Relaxed crystal structures

ZnSiN2 (I-42d), relaxed in HSE06:
{"group": "I-42d", "cell": {"a": 4.447, "c": 8.288}, "sites": [["Zn", "4a", 0, 0, 0], ["Si", "4b", 0, 0, 0.5], ["N", "8d", 0.3072, 0.25, 0.125]]}

ZnSiN2 (P-4m2), relaxed in HSE06:
{"group": "P-4m2", "cell": {"a": 2.983, "c": 4.583}, "sites": [["Zn", "1a", 0, 0, 0], ["Si", "1c", 0.5, 0.5, 0.5], ["N", "2g", 0, 0.5, 0.2938]]}

ZnSiN2 (Pmc21), relaxed in HSE06:
{"group": "Pmc2_1", "cell": {"a": 2.981, "b": 5.478, "c": 10.023}, "sites": [["Zn", "2a", 0, 0.0141, 0], ["Zn", "2a", 0, 0.3171, 0.2455], ["Si", "2b", 0.5, 0.5166, -0.0035], ["Si", "2b", 0.5, 0.803, 0.251], ["N", "2a", 0, 0.9577, 0.2043], ["N", "2a", 0, 0.3404, 0.4446], ["N", "2b", 0.5, 0.5195, 0.1701], ["N", "2b", 0.5, 0.7744, 0.426]]}

ZnGeN2 (P-4m2), relaxed in HSE06:
{"group": "P-4m2", "cell": {"a": 3.109, "c": 4.67}, "sites": [["Zn", "1a", 0, 0, 0], ["Ge", "1c", 0.5, 0.5, 0.5], ["N", "2g", 0, 0.5, 0.2759]]}
